Relaxed structures: NbC on AlSb(001)

The contact is strained to fit the semiconductor's face, in one or more orientations, and the learned potential PET-MAD chose the terminations. DFT then relaxed each cell, with the semiconductor's middle held.

A periodic cell with two interfaces (Al24C26Nb33Sb25), relaxed in r2SCAN:
108
Lattice="4.3701 4.3701 0 -8.7402 4.3701 0 -0.6383 0.4573 37.515" pbc="T T T"
Al -2.185 2.185 0.772
Al -6.555 6.555 0.772
Al -2.185 6.555 0.772
Sb -6.555 4.37 2.318
Sb -2.185 4.37 2.318
Sb 2.185 4.37 2.318
Al -4.37 4.37 3.863
Al 0 4.37 3.863
Al -4.37 8.74 3.863
Sb 0 2.185 5.408
Sb -4.37 6.555 5.408
Sb 0 6.555 5.408
Al -2.165 2.319 6.959
Al -6.572 6.389 6.975
Al -2.181 6.601 6.976
Sb 2.222 4.367 8.347
Sb -6.203 4.294 8.632
Sb -2.426 4.466 8.571
Al -0.027 4.594 9.723
Al -4.215 8.611 9.75
Sb -0.469 2.209 10.908
Sb -0.166 6.452 11.96
Sb -5.344 7.417 12.065
Sb -2.476 4.407 12.181
Al -7.355 5.434 12.335
Nb 0.41 3.701 13.441
Nb -1.765 1.595 13.457
Nb -4.988 4.82 13.545
Nb -2.792 7.022 13.544
C -0.639 2.623 14.914
C 1.56 4.784 14.896
C -6.068 3.715 14.977
C -3.899 5.927 14.976
Nb -0.049 6.415 15.038
Nb -5.548 7.551 15.045
Nb -2.266 4.259 15.088
Nb -7.728 5.367 15.075
Nb -1.713 1.52 16.53
C -3.36 3.158 16.538
Nb 0.467 3.711 16.514
Nb -4.986 4.805 16.542
C -1.163 5.357 16.535
C -6.633 6.45 16.537
C -4.451 8.628 16.54
Nb -2.805 6.997 16.554
C -0.622 2.616 18.134
C -6.09 3.722 18.141
C 1.566 4.801 18.133
Nb -7.705 5.333 18.149
C -3.896 5.903 18.143
Nb -0.098 6.47 18.145
Nb -5.522 7.519 18.144
Nb -2.28 4.28 18.156
Nb -1.718 1.536 19.733
Nb 0.454 3.723 19.728
Nb -4.977 4.798 19.747
C -1.169 5.349 19.748
C -4.448 8.634 19.744
C -3.351 3.168 19.753
C -6.632 6.447 19.752
Nb -2.79 6.979 19.757
C -0.623 2.62 21.34
C -6.085 3.719 21.311
Nb -2.24 4.24 21.344
C 1.564 4.801 21.342
Nb -7.748 5.376 21.34
C -3.9 5.902 21.31
Nb -0.057 6.425 21.354
Nb -5.559 7.558 21.351
Nb -1.716 1.534 22.826
Nb 0.472 3.708 22.826
C -3.372 3.164 22.939
Nb -4.994 4.808 22.861
C -1.17 5.375 22.947
C -6.614 6.451 22.936
Nb -2.807 6.993 22.896
C -4.445 8.611 22.943
Nb -2.318 4.304 24.426
Nb -7.666 5.31 24.43
Nb -0.112 6.502 24.411
Nb -5.504 7.486 24.408
C -6.082 3.679 24.528
C -3.908 5.938 24.523
Al -1.583 1.722 25.54
Al 0.346 3.53 25.543
Nb -4.992 4.811 25.878
Al -2.81 6.992 25.915
Sb -2.606 4.6 27.365
Sb -7.39 5.002 27.365
Sb 1.545 4.827 27.511
Al -5.001 4.83 28.849
Al 3.704 4.769 29.1
Al -0.603 4.886 29.104
Sb -5.027 2.729 30.542
Sb -4.988 6.929 30.543
Sb -0.636 2.641 30.558
Al -2.823 2.642 32.107
Al 1.547 2.642 32.107
Al -2.823 7.012 32.107
Sb -7.193 4.827 33.652
Sb -2.823 4.827 33.652
Sb 1.547 4.827 33.652
Al -0.638 0.457 35.197
Al -5.008 4.827 35.197
Al -0.638 4.827 35.197
Sb -5.008 2.642 36.742
Sb -0.638 2.642 36.742
Sb -5.008 7.012 36.742

A periodic cell with two interfaces (Al14C20Nb25Sb16), relaxed in r2SCAN:
75
Lattice="4.3701 4.3701 0 -4.3701 4.3701 0 2.1866 0.0002 36.9264" pbc="T T T"
Al 2.185 2.185 0.772
Al 2.185 6.555 0.772
Sb -2.185 4.37 2.318
Sb 2.185 4.37 2.318
Al 0 4.37 3.863
Al 4.37 4.37 3.863
Sb 0 2.185 5.408
Sb 0 6.555 5.408
Al 2.185 2.185 6.942
Al 2.185 6.555 6.942
Sb -2.185 4.37 8.479
Sb 2.185 4.369 8.479
Al 0 4.369 10
Al 4.371 4.369 10
Sb -0.007 2.184 11.589
Sb 0.009 6.554 11.589
Nb 2.186 2.184 13.606
C -2.184 4.364 13.576
Nb 0.001 4.369 13.621
C 2.186 4.372 13.576
Nb 4.371 4.368 13.621
Nb 2.186 6.553 13.616
C 2.186 2.183 15.738
C 0.001 4.369 15.725
C 4.371 4.368 15.725
Nb 0.002 2.183 15.838
Nb -2.184 4.373 15.752
Nb 2.186 4.364 15.752
Nb 0 6.554 15.837
C 2.186 6.554 15.752
C 0.002 2.183 18.016
Nb 2.186 2.184 17.985
C -2.184 4.368 18.041
Nb 0.001 4.369 18.005
C 2.186 4.369 18.041
Nb 4.371 4.368 18.005
C -0.001 6.553 18.016
Nb 2.186 6.554 18.001
C 2.186 2.183 20.237
C 2.186 6.553 20.243
Nb 0.021 2.183 20.275
Nb -2.184 4.347 20.284
C 0.001 4.369 20.271
Nb 2.186 4.389 20.284
C 4.371 4.368 20.271
Nb -0.019 6.553 20.276
Nb 0.001 4.368 22.447
Nb 4.371 4.368 22.447
C 0.006 2.183 22.523
C -2.184 4.376 22.535
C 2.186 4.361 22.535
C -0.004 6.554 22.523
Nb 2.186 6.554 22.504
Nb 2.186 2.183 22.592
Nb -2.185 4.308 24.643
Nb 2.186 4.43 24.643
Nb -0.072 2.184 24.694
C 2.186 2.184 24.732
Nb 0.073 6.553 24.694
C 2.186 6.554 24.763
Nb 2.185 2.184 26.764
Sb 0.001 4.369 26.775
Sb 4.37 4.368 26.775
Al -2.185 4.334 28.435
Al 2.185 4.405 28.435
Sb 2.187 2.185 30
Sb 2.187 6.555 29.977
Al 0.002 2.185 31.519
Al 0.002 6.555 31.519
Sb 0.002 4.37 33.064
Sb 4.372 4.37 33.064
Al -2.183 4.37 34.609
Al 2.187 4.37 34.609
Sb 2.187 2.185 36.154
Sb 2.187 6.555 36.154
